Relaxed surfaces of CuPd3O4 (Pnnm)

Miller indices refer to the conventional cell with roughly a = 8.5 Å, b = 4.2 Å, c = 5.3 Å. A slab's termination, or an adsorbate's site, needn't be the most stable one. Unless it was free, the lattice is the bulk crystal's, which may come from another functional.

A (211) slab (8 Cu, 32 O and 24 Pd atoms), relaxed in r2SCAN+rVV10:
64
Lattice="6.7753 0 0 1.4839 10.7711 0 0 0 23.5389" pbc="T T F"
O 3.727 1.86 7.212
O 2.409 4.581 7.273
O 1.153 7.206 7.259
O 6.644 9.979 7.292
Pd 5.36 2.683 7.834
Pd 4.084 5.368 7.832
Pd 3.411 0.017 7.882
Pd 2.047 2.726 7.878
Cu 0.811 5.427 7.916
Pd 2.792 8.035 7.883
Pd 6.27 8.081 7.903
Cu 8.164 10.731 7.917
O 1.579 0.783 8.411
O 7.101 3.601 8.466
O 5.863 6.186 8.463
O 4.514 8.909 8.543
O 3.769 5.146 9.842
O 5.028 2.549 9.857
O 2.491 7.913 9.882
O 7.866 10.583 9.851
Pd 1.3 0.65 10.428
Pd 4.676 0.678 10.486
Cu 3.367 3.347 10.472
Pd 6.772 3.35 10.452
Pd 2.077 6.013 10.475
Pd 5.472 6.044 10.46
Cu 4.145 8.748 10.45
Pd 7.509 8.719 10.486
O 2.988 1.552 11.102
O 1.722 4.148 11.112
O 5.776 9.552 11.107
O 7.154 6.863 11.175
O 0.924 0.511 12.427
O 6.433 3.108 12.437
O 5.129 5.878 12.432
O 3.751 8.567 12.363
Pd 2.649 1.309 13.087
Cu 6.054 1.313 13.067
Pd 1.345 4.01 13.111
Pd 4.745 3.981 13.053
Pd 3.395 6.712 13.053
Cu 6.76 6.683 13.089
Pd 2.052 9.418 13.064
Pd 5.433 9.387 13.079
O 4.393 2.111 13.682
O 3.039 4.848 13.688
O 1.639 7.518 13.657
O 7.136 10.285 13.697
O 6.391 6.522 14.995
O 2.32 1.059 15.073
O 1.067 3.876 15.128
O 5.042 9.245 15.075
Cu 2.741 4.7 15.622
Pd 4.635 7.35 15.636
Cu 3.319 10.004 15.622
Pd 0.599 1.934 15.661
Pd 4.061 1.976 15.705
Pd 6.01 4.642 15.657
Pd 1.338 7.396 15.656
Pd 6.821 10.063 15.707
O 4.261 5.451 16.247
O 0.237 0.078 16.265
O 5.694 2.799 16.327
O 2.977 8.225 16.279

A (111) slab (16 Cu, 64 O and 48 Pd atoms), relaxed in r2SCAN+rVV10 with the first 46 atoms held:
128
Lattice="6.7753 0 0 1.4839 18.2321 0 0 0 26.6853" pbc="T T F"
Pd 0.566 0.196 11.378
Pd 3.954 0.163 11.365
Pd 1.308 9.279 11.365
Pd 4.696 9.313 11.378
O 5.653 1.213 11.746
O 3.008 10.329 11.746
O 0.995 5.744 11.804
O 5.125 14.86 11.804
Cu 2.646 6.709 12.16
Pd 6.033 6.709 12.16
Pd 3.388 15.825 12.16
Cu 6.775 15.825 12.16
O 4.296 7.674 12.517
O 1.65 16.79 12.517
O 2.284 3.088 12.575
O 6.413 12.205 12.575
Pd 0.596 4.105 12.943
Pd 4.725 13.221 12.943
Pd 3.983 4.139 12.956
Pd 1.338 13.255 12.956
O 3.554 0.598 13.312
O 0.908 9.714 13.312
O 5.671 5.137 13.373
O 3.026 14.253 13.373
Cu 1.904 1.549 13.703
Pd 5.291 1.549 13.703
Pd 2.646 10.665 13.703
Cu 6.033 10.665 13.703
O 2.266 7.078 14.033
O 6.395 16.194 14.033
O 0.253 2.501 14.095
O 4.383 11.617 14.095
Pd 3.954 8.075 14.451
Pd 7.342 8.109 14.464
Pd 4.696 17.225 14.464
Pd 8.083 17.191 14.451
O 1.524 0.01 14.832
O 5.653 9.126 14.832
O 3.641 4.54 14.89
O 7.771 13.656 14.89
Pd 1.904 5.505 15.246
Cu 5.291 5.505 15.246
Cu 2.646 14.621 15.246
Pd 6.033 14.621 15.246
O 6.942 6.471 15.603
O 4.296 15.587 15.603
O 5.081 3.09 7.335
O 2.436 12.206 7.335
Pd 6.865 3.837 7.639
Pd 4.219 12.953 7.639
Cu 3.486 3.977 7.848
Cu 7.616 13.093 7.848
O 6.399 0.371 7.886
O 3.753 9.487 7.886
O 1.856 4.812 7.963
O 5.986 13.928 7.963
Pd 1.268 1.282 8.288
Pd 4.733 1.383 8.339
Pd 5.398 10.398 8.288
Pd 2.087 10.499 8.339
O 2.997 2.283 8.702
O 5.197 6.97 8.71
O 7.127 11.399 8.702
O 2.551 16.087 8.71
Cu 6.739 7.849 9.118
Pd 3.449 7.933 9.068
Cu 4.093 16.965 9.118
Pd 7.579 17.049 9.068
O 1.62 8.792 9.396
O 5.75 17.908 9.396
O 6.465 4.319 9.545
O 3.819 13.435 9.545
Pd 4.777 5.359 9.848
Pd 2.131 14.475 9.848
Pd 1.407 5.331 9.859
Pd 5.537 14.447 9.859
O 0.905 1.811 10.268
O 3.077 6.351 10.283
O 5.035 10.927 10.268
O 7.206 15.467 10.283
Pd 2.654 2.727 10.627
Cu 6.032 2.768 10.643
Pd 6.784 11.844 10.627
Cu 3.386 11.884 10.643
O 4.386 3.727 10.999
O 6.397 8.305 11.015
O 1.74 12.843 10.999
O 3.751 17.421 11.015
O 4.938 1.866 15.673
O 2.292 10.982 15.673
Pd 3.252 2.887 16.001
Pd 6.631 2.942 16.039
Pd 7.381 12.003 16.001
Pd 3.985 12.058 16.039
O 1.548 3.9 16.369
O 3.535 8.5 16.4
O 5.677 13.016 16.369
O 7.664 17.616 16.4
Cu 4.526 0.297 16.804
Pd 1.129 0.359 16.808
Cu 1.88 9.413 16.804
Pd 5.259 9.475 16.808
O 2.886 1.285 17.137
O 4.892 5.932 17.119
O 7.016 10.401 17.137
O 2.246 15.048 17.119
Pd 3.13 6.88 17.529
Pd 6.598 6.956 17.55
Pd 7.259 15.996 17.529
Pd 3.952 16.072 17.55
O 1.481 7.916 17.936
O 5.61 17.032 17.936
O 6.332 3.456 17.988
O 3.687 12.572 17.988
Cu 1.244 4.349 18.277
Pd 4.496 4.331 18.297
Pd 1.851 13.447 18.297
Cu 5.374 13.465 18.277
O 0.762 0.805 18.714
O 2.759 5.262 18.669
O 4.892 9.922 18.714
O 6.889 14.378 18.669
Pd 5.839 1.731 18.963
Pd 2.459 1.872 19.034
Pd 3.193 10.847 18.963
Pd 6.589 10.988 19.034
O 4.153 2.735 19.426
O 1.507 11.851 19.426

A (011) slab (8 Cu, 32 O and 24 Pd atoms), relaxed in r2SCAN+rVV10:
64
Lattice="6.7753 0 0 0 8.493 0 0 0 27.4921" pbc="T T F"
O 3.848 5.361 7.308
O 0.46 7.378 7.308
Pd 5.566 6.283 7.371
Pd 2.179 6.456 7.371
O 1.691 1.051 8.74
O 5.079 3.196 8.74
Pd 3.385 0.089 8.777
Pd 6.773 4.157 8.777
Cu 3.506 4.289 8.826
Cu 0.118 8.451 8.826
O 1.754 5.176 8.878
O 5.142 7.564 8.878
O 6.427 1.028 10.376
Pd 1.334 2.113 10.369
Pd 4.721 2.133 10.369
O 3.039 3.218 10.376
O 6.4 5.297 10.523
Pd 1.338 6.349 10.495
Pd 4.726 6.39 10.495
O 3.012 7.443 10.523
O 4.304 1.024 12.049
O 0.916 3.222 12.049
Pd 6.044 0.011 12.087
Pd 2.656 4.235 12.087
Cu 6.048 4.274 12.117
O 4.382 5.276 12.13
O 0.995 7.463 12.13
Cu 2.661 8.465 12.117
O 2.277 1.022 13.701
Pd 0.576 2.139 13.709
Pd 3.964 2.107 13.709
O 5.664 3.225 13.701
O 2.272 5.268 13.789
Pd 0.585 6.354 13.781
Pd 3.973 6.386 13.781
O 5.66 7.471 13.789
Cu 5.276 0.028 15.374
O 0.166 1.03 15.36
O 3.554 3.217 15.36
Cu 1.888 4.218 15.374
Pd 5.28 4.258 15.403
O 0.245 5.271 15.441
O 3.633 7.469 15.441
Pd 1.893 8.482 15.403
O 4.925 1.05 16.967
Pd 3.211 2.103 16.995
Pd 6.598 2.144 16.995
O 1.537 3.196 16.967
O 4.897 5.275 17.115
Pd 3.215 6.36 17.121
Pd 6.603 6.38 17.121
O 1.51 7.465 17.115
O 2.795 0.929 18.612
O 6.183 3.318 18.612
Cu 1.043 0.042 18.664
Cu 4.431 4.204 18.664
Pd 1.164 4.336 18.713
O 2.858 5.297 18.75
O 6.246 7.442 18.75
Pd 4.551 8.404 18.713
Pd 5.758 2.036 20.119
Pd 2.37 2.21 20.119
O 0.701 1.115 20.182
O 4.089 3.132 20.182
